Relaxed structures: Ca3Mo on amorphous Al2O3

The learned potential PET-MAD made the oxide and the electrode by melting and quenching. DFT then relaxed the atoms toward forces of 0.1 eV/Å.

A periodic stack of oxide and electrode (Al58Ca25Mo8O87), relaxed in r2SCAN:
178
Lattice="10.5 0 0 0 10.5 0 0 0 26.8159" pbc="T T T"
Al 2.771 5.912 0.084
O 6.133 3.358 0.181
O 3.49 4.179 0.408
O 8.916 4.674 0.392
O 6.232 5.818 0.362
Al 0.337 0.558 0.46
O 3.976 1.348 0.505
Al 5.734 1.698 0.555
Al 2.768 2.627 0.707
O 1.686 9.893 0.666
Al 3.49 10.115 0.725
O 1.03 5.862 0.893
Al 0.958 7.772 0.873
Al 7.224 4.518 1.027
Al 5.741 7.467 0.995
O 9.656 7.948 0.974
O 4.022 6.874 1.172
O 4.9 9.44 1.558
Al 10.062 5.251 1.665
O 10.25 1.156 2.043
O 6.204 1.361 2.221
O 7.914 9.74 2.304
O 2.347 2.474 2.41
O 1.878 7.83 2.422
O 6.68 7.535 2.489
Al 6.192 10.084 2.612
O 7.374 4.035 2.688
O 0.122 3.979 2.807
Al 3.364 6.849 2.833
O 9.075 6.161 2.886
Al 8.552 8.007 2.868
Al 0.697 2.28 3.074
O 3 5.218 3.125
Al 9.101 0.25 3.169
O 10.038 9.17 3.419
Al 3.245 3.602 3.546
Al 6.676 2.595 3.57
Al 0.927 8.218 3.829
O 8.139 1.511 4.022
O 4.786 2.839 3.964
Al 8.056 4.986 4.175
O 4.256 7.556 4.231
Al 6.239 7.63 4.243
Al 0.651 4.873 4.309
O 5.859 9.536 4.255
O 0.628 1.308 4.574
O 1.019 6.594 4.617
O 8.011 8.058 4.628
O 1.87 3.596 4.767
O 6.61 5.956 4.804
O 1.912 9.288 4.802
O 7.117 3.561 5.129
O 9.608 4.714 5.187
Al 3.331 8.468 5.478
Al 0.395 10.188 5.66
Al 4.844 2.596 5.758
O 9.105 0.011 5.918
O 6.118 1.346 5.903
Al 8.077 1.701 5.922
Al 1.544 2.155 5.915
Al 5.787 10.133 5.913
O 10.441 8.476 6.163
Al 8.552 8.686 6.233
O 3.305 1.875 6.293
Al 6.301 4.919 6.277
O 4.671 4.217 6.372
Al 0.989 7.086 6.356
O 4.128 9.716 6.447
O 2.692 7.399 6.752
O 6.916 9.252 6.84
O 1.314 0.539 6.934
Al 9.837 4.358 7.034
O 0.792 3.189 7.121
O 0.554 5.754 7.353
Al 3.082 0.452 7.484
Ca 2.734 4.538 7.552
O 8.609 7.574 7.765
Mo 7.717 3.505 8.317
Mo 7.503 6.059 8.393
Ca 10.294 1.704 8.546
Ca 3.924 7.952 8.723
Ca 7.384 9.228 9.018
Ca 10.461 6.798 9.329
Ca 4.633 1.416 10.162
Mo 8.61 4.368 10.268
Mo 6.272 4.112 10.472
Mo 6.384 6.385 10.51
Ca 3.482 5.133 11.45
Ca 1.332 10.328 11.667
Ca 8.156 1.478 11.883
Ca 8.759 7.92 12.202
Ca 0.286 4.143 12.627
Ca 4.669 8.587 12.607
Mo 1.33 7.455 12.864
Ca 6.905 5.058 13.498
Ca 4.916 1.931 13.986
Mo 10.385 9.293 14.35
Mo 2.005 8.696 14.614
Ca 1.555 1.387 15.192
Ca 3.341 5.709 15.165
Ca 7.24 9.465 15.399
Ca 10.261 6.358 15.492
Ca 8.668 2.391 15.78
Ca 3.807 9.13 17.244
Ca 10.491 9.446 17.547
Ca 6.907 6.264 17.583
Ca 5.632 2.537 18.007
Ca 1.218 3.62 18.216
Al 9.176 1.451 18.849
O 3.524 8.249 19.328
O 6.536 7.38 19.645
O 0.682 9.084 19.645
O 10.3 2.609 19.659
O 8.941 10.314 19.702
Ca 6.722 9.836 19.753
O 1.747 4.994 19.942
Al 6.08 4.668 20.187
Al 4.807 7.404 20.228
O 5.708 2.902 20.256
Al 2.192 8.751 20.372
O 4.499 5.631 20.522
O 9.495 7.088 20.5
Al 0.51 6.071 20.62
Al 9.708 9.015 20.684
Al 7.73 6.965 20.943
Al 3.093 4.571 21.162
Al 0.299 3.052 21.27
O 1.688 7.284 21.28
O 5.074 8.728 21.39
O 2.084 2.994 21.539
O 6.905 0.686 21.7
O 7.896 8.591 21.699
O 10.435 4.793 21.825
O 7.029 5.528 21.774
O 2.481 9.868 21.779
Al 5.641 2.163 21.87
O 9.845 2.033 22.308
O 4.382 3.545 22.353
O 10.296 9.375 22.367
O 4.36 0.995 22.551
Al 8.23 1.617 22.613
Al 4.186 9.61 22.607
Al 3.096 2.245 22.829
O 7.054 2.915 22.808
O 2.87 5.439 22.774
Al 7.097 9.725 22.79
Al 2.194 7.005 22.92
Al 1.177 10.361 22.902
Al 7.066 4.603 23.326
Al 10.278 5.204 23.514
O 1.652 1.372 23.625
O 0.532 6.813 23.649
O 3.256 8.226 23.616
O 8.139 0.295 23.848
O 5.7 9.47 23.83
Al 3.979 4.621 23.91
Al 10.22 8.406 23.911
O 8.615 4.972 24.17
O 3.06 3.164 24.459
O 5.722 4.625 24.478
O 1.095 9.43 24.481
O 0.371 4.061 24.788
Al 1.438 2.626 24.881
O 8.88 8.18 24.908
Al 2.573 8.716 25.177
O 3.759 5.701 25.397
Al 8.183 0.847 25.526
O 8.748 2.419 25.57
Al 9.231 4.016 25.583
Al 5.717 9.577 25.582
O 3.958 9.53 25.909
O 6.485 0.625 26.135
Al 5.106 4.74 26.244
O 1.997 7.51 26.269
Al 8.601 8.646 26.544
O 9.319 10.381 26.513
O 1.306 2.014 26.571
O 6.731 8.469 26.581

A periodic stack of oxide and electrode (Al58Ca25Mo8O87), relaxed in r2SCAN:
178
Lattice="10.5 0 0 0 10.5 0 0 0 26.6969" pbc="T T T"
O 0.222 7.513 0.028
O 5.18 2.388 0.289
O 7.408 4.053 0.305
O 4.578 5.309 0.258
O 6.241 10.317 0.44
Al 6.294 8.61 0.476
O 0.957 1.711 0.608
Al 1.343 3.478 0.621
Al 5.74 4.043 0.683
O 8.016 8.196 0.83
O 0.873 9.723 1.159
Al 6.196 1.253 1.322
Al 3.115 5.397 1.339
O 4.957 7.878 1.291
Al 8.6 3.43 1.372
O 10.338 4.028 1.378
O 2.781 3.656 1.72
O 1.913 6.655 1.805
Al 0.718 8.007 1.771
O 7.92 1.765 1.867
Al 1.193 0.693 2.101
O 9.768 7.028 2.395
O 5.534 3.958 2.478
Al 10.076 5.296 2.694
O 6.736 6.635 2.726
Al 8.17 7.738 2.675
O 2.741 1.048 2.82
O 5.18 1.374 2.787
Al 3.868 2.717 2.783
O 8.495 4.49 2.805
Al 5.073 7.385 2.972
O 3.825 5.968 3.105
Al 8.575 0.713 3.16
Al 6.851 4.926 3.223
O 10.371 0.803 3.291
O 8.034 9.499 3.26
Al 4.109 0.214 3.62
Al 2.136 6.627 3.612
O 1.324 8.266 3.631
O 4.596 9.037 3.713
O 0.787 5.436 3.972
O 3.303 3.232 4.43
O 8.286 7.417 4.72
O 8.419 1.143 4.88
O 7.086 4.772 4.912
O 5.251 6.974 4.894
Al 4.198 5.579 5.054
Al 8.07 9.138 5.062
Al 10.342 0.843 5.164
Al 0.827 8.846 5.232
O 4.169 0.726 5.296
O 2.64 6.338 5.342
Al 5.046 8.644 5.428
O 0.244 2.5 5.633
Al 1.89 3.141 5.624
O 9.721 9.603 5.551
O 1.489 10.454 5.644
Al 4.408 2.492 5.82
Al 0.819 5.899 5.809
Al 8.043 6.036 5.78
O 6.585 9.312 5.957
O 9.632 5.359 6.122
O 4.765 4.342 6.162
O 6.098 2.303 6.25
Al 7.697 1.52 6.52
Al 6.589 4.061 6.48
O 0.762 7.597 6.453
Al 3.001 0.215 6.719
O 1.41 4.463 6.687
O 3.866 8.997 6.662
O 2.888 2.206 6.769
O 8.236 3.193 7
Al 9.983 3.787 6.988
O 7.067 5.665 7.219
Ca 2.664 7.471 7.866
Ca 10.031 9.204 8.095
Ca 5.804 9.815 8.175
Ca 2.029 2.842 8.758
Ca 6.771 6.087 9.29
Ca 8.75 2.301 9.364
Mo 2.72 10.299 9.784
Mo 1.179 8.626 10.574
Ca 10.364 5.664 10.652
Mo 0.648 0.333 11.116
Ca 4.041 7.869 11.384
Ca 5.506 1.719 11.475
Ca 8.211 8.909 11.787
Mo 2.721 0.266 12.188
Ca 2.383 3.317 12.32
Ca 6.607 4.958 12.923
Ca 9.38 1.884 13.136
Ca 0.617 8.783 13.783
Ca 5.15 9.948 14.198
Ca 3.241 5.915 14.575
Mo 4.732 2.742 14.671
Ca 9.943 5.245 14.702
Mo 6.779 2.188 14.845
Ca 1.978 1.2 15.309
Mo 7.672 8.096 15.44
Mo 8.056 10.1 15.435
Ca 6.469 5.044 16.48
Ca 9.181 2.265 17.041
Ca 4.385 7.994 17.186
Ca 5.387 1.228 17.402
Ca 0.373 7.509 17.629
Ca 2.601 4.247 17.673
Ca 7.71 9.07 18.645
O 9.17 2.863 19.19
O 4.269 7.922 19.444
O 5.796 0.004 19.516
O 1.566 7.909 19.641
O 2.446 5.198 19.837
Al 2.974 6.861 20.059
Al 4.595 9.43 20.276
O 3.021 10.357 20.33
Al 9.979 1.811 20.387
O 6.567 2.863 20.396
Al 8.234 3.685 20.426
O 0.234 0.093 20.454
O 8.37 0.583 20.463
O 1.163 2.512 20.49
Al 9.345 6.647 20.473
Al 1.522 9.396 20.491
Al 6.715 1.074 20.592
O 3.587 2.797 20.615
O 8.712 8.334 20.692
Al 2.524 1.421 20.961
Al 2.129 3.94 20.973
O 8.054 5.38 20.963
Al 5.068 3.533 21.174
O 5.231 5.239 21.233
Al 9.28 9.832 21.309
O 9.215 2.829 21.724
O 3.017 7.014 21.912
O 5.078 9 21.895
Al 6.7 5.444 22.139
O 10.312 6.557 22.092
O 6.116 0.961 22.214
O 1.285 9.013 22.227
Al 1.382 7.289 22.584
O 2.108 1.105 22.66
O 2.173 3.952 22.797
O 4.807 3.232 22.94
Al 4.521 7.472 22.869
O 6.347 6.939 22.996
O 9.633 10.289 22.983
O 7.139 3.95 23.077
Al 5.487 10.118 23.336
Al 8.76 3.26 23.396
Al 0.916 10.385 23.401
Al 6.243 2.269 23.503
Al 1.79 2.444 23.837
Al 3.686 4.275 23.816
Al 9.901 6.104 23.817
O 7.135 9.534 23.98
O 7.962 1.821 24.146
O 9.743 4.437 24.149
O 4.278 8.883 24.12
O 4.195 5.946 24.196
O 1.066 6.663 24.223
Al 8.517 0.148 24.341
Al 7.152 7.787 24.28
O 5.266 1.067 24.471
O 0.606 1.389 24.617
O 8.81 7.327 24.7
O 1.405 9.515 24.881
O 3.125 2.913 24.969
Al 3.077 9.229 25.387
Al 4.173 1.59 25.731
O 6.107 7.573 25.679
Al 4.58 6.687 25.841
O 9.435 10.037 25.768
Al 1.51 6.628 25.926
O 3.027 7.562 26.048
Al 0.724 0.252 26.128
O 3.176 0.262 26.202
Al 9.246 8.292 26.238
O 1.889 5.013 26.526

A periodic stack of oxide and electrode (Al58Ca25Mo8O87), relaxed in r2SCAN:
178
Lattice="10.5 0 0 0 10.5 0 0 0 26.9332" pbc="T T T"
Al 3.701 1.004 0.261
O 4.576 2.535 0.25
O 5.651 7.255 0.352
Al 1.984 5.3 0.553
Al 4.383 8.535 0.624
O 5.04 10.175 0.559
Al 9.186 5.166 0.67
Al 9.824 9.476 0.653
Al 6.176 2.94 0.849
O 8.585 3.445 0.896
O 1.198 9.429 0.877
O 9.813 0.669 1.048
Al 6.759 10.255 0.973
O 7.106 1.463 1.085
O 0.33 4.887 1.138
O 2.138 6.939 1.263
O 8.151 6.357 1.374
Al 1.211 0.655 1.544
Al 6.416 6.127 1.558
O 5.679 4.499 1.732
Al 8.816 1.882 1.89
O 9.578 8.456 2.043
O 3.046 1.019 2.118
O 2.498 4.298 2.116
O 4.016 8.592 2.392
O 0.348 2.252 2.542
O 6.841 9.297 2.511
Al 0.809 3.967 2.631
Al 4.137 4.438 2.742
Al 2.824 7.328 2.826
Al 8.073 7.88 2.802
O 6.641 6.819 3.182
O 4.049 6.117 3.328
O 0.778 10.332 3.333
Al 0.131 8.701 3.448
O 8.093 1.711 3.465
Al 5.283 9.352 3.472
Al 3.707 1.647 3.633
O 5.176 0.584 3.953
O 4.507 3.235 3.964
O 1.517 7.645 3.998
Al 0.651 1.393 4.107
O 0.051 4.401 4.095
O 9.125 8.087 4.315
Al 5.387 6.646 4.392
Al 6.857 1.216 4.57
O 2.209 2.145 4.58
O 5.17 8.302 4.89
O 5.821 5.286 5.378
O 10.175 1.191 5.499
O 2.44 5.332 5.55
O 7.412 10.346 5.578
Al 10.102 4.585 5.75
Al 1.574 6.821 5.684
Al 2.334 3.608 5.772
O 6.537 2.408 5.854
Al 5.239 3.633 5.915
Al 9.182 7.646 6.021
O 10.369 6.335 6.068
Al 8.961 0.155 6.265
O 8.502 4.267 6.437
O 3.749 3.076 6.648
O 0.736 3.444 6.616
Al 7.144 5.43 6.613
O 7.619 7.104 6.58
O 9.815 9.16 6.729
Ca 6.115 8.93 6.914
O 1.88 7.992 6.952
Al 0.214 1.835 7.16
Al 7.544 2.859 7.394
O 1.398 0.583 7.493
O 8.945 1.466 7.551
O 6.217 4.258 7.574
Al 0.927 9.33 7.785
Ca 3.386 1.48 8.267
Ca 2.682 7.194 8.969
Ca 8.483 1.08 9.812
Ca 6.188 4.295 9.847
Ca 9.045 7.638 10.101
Ca 5.43 9.569 10.805
Ca 1.506 10.219 10.946
Ca 0.614 3.878 11.025
Ca 4.238 6.442 12.418
Ca 4.027 2.179 12.548
Ca 0.887 7.189 13.114
Ca 7.762 2.476 13.521
Mo 3.537 9.4 13.719
Ca 7.586 7.16 13.859
Mo 5.784 10.221 14.097
Ca 0.518 0.227 14.568
Mo 3.209 7.385 15.244
Mo 3.439 0.891 15.33
Ca 1.415 3.89 15.296
Ca 5.083 4.646 15.498
Mo 5.274 8.424 15.854
Mo 5.694 1.173 16.109
Mo 2.652 9.432 16.549
Ca 8.018 9.994 16.47
Ca 0.025 7.246 16.778
Ca 8.596 3.956 17.022
Mo 4.651 10.027 17.778
Ca 3.636 2.702 18.103
O 8.989 6.002 18.084
Ca 6.85 6.75 18.33
Ca 3.175 7.266 18.618
Al 0.613 3.443 18.944
Ca 0.888 10.476 18.884
O 0.556 7.582 19.523
Ca 6.597 1.214 19.649
Al 9.78 6.332 19.593
O 2.287 3.377 19.866
O 0.288 1.949 20.052
O 0.226 4.895 20.07
Al 4.931 4.497 20.38
O 8.618 0.079 20.483
O 6.575 5.5 20.488
O 8.525 7.315 20.525
O 8.124 2.916 20.688
O 2.18 0.294 20.768
Al 9.311 1.659 20.921
Al 3.704 9.874 20.872
O 2.881 8.142 21.011
Al 2.053 2.012 21.083
Al 1.724 4.754 21.108
Al 1.133 7.86 21.148
O 3.496 5.379 21.189
Al 8.755 8.992 21.216
Al 7.319 4.198 21.541
Al 7.066 6.832 21.664
O 5.724 3.533 21.863
O 10.436 8.934 21.943
O 1.287 6.323 22.05
Al 3.612 6.91 22.148
O 1.302 3.332 22.214
O 5.37 7.232 22.196
O 3.49 2.141 22.258
O 7.381 8.623 22.283
O 9.596 1.632 22.656
O 7.821 5.511 22.731
O 4.225 9.737 22.7
Al 5.736 8.858 22.925
Al 5.175 2.238 22.975
O 6.639 1.255 23.322
Al 2.719 3.183 23.549
Al 10.453 2.92 23.612
Al 8.312 1.051 23.804
O 10.176 4.669 23.783
Al 0.955 5.94 23.85
O 3.116 7.416 23.811
Al 0.007 8.982 23.751
O 2.464 4.911 23.929
O 10.108 7.211 23.931
Al 8.833 5.895 24.221
O 8.971 9.873 24.241
O 1.413 2.222 24.4
O 4.347 3.028 24.37
O 1.471 9.706 24.418
Al 3.567 9.171 24.512
O 5.427 8.62 24.677
O 8.97 2.335 24.885
O 5.036 5.711 25.042
O 7.669 7.183 24.999
Al 3.239 6.063 25.095
Al 1.885 0.76 25.243
O 3.585 0.314 25.37
Al 5.963 7.115 25.45
Al 8.54 8.626 25.491
Al 4.752 3.928 25.816
O 1.488 6.387 25.772
O 8.849 5.061 25.869
Al 8.243 3.41 26.013
O 6.524 3.638 26.163
O 3.241 8.291 26.23
O 10.167 8.397 26.195
O 3.342 4.831 26.502
Al 1.48 8 26.745
O 1.88 1.29 26.919
O 7.968 9.464 26.912
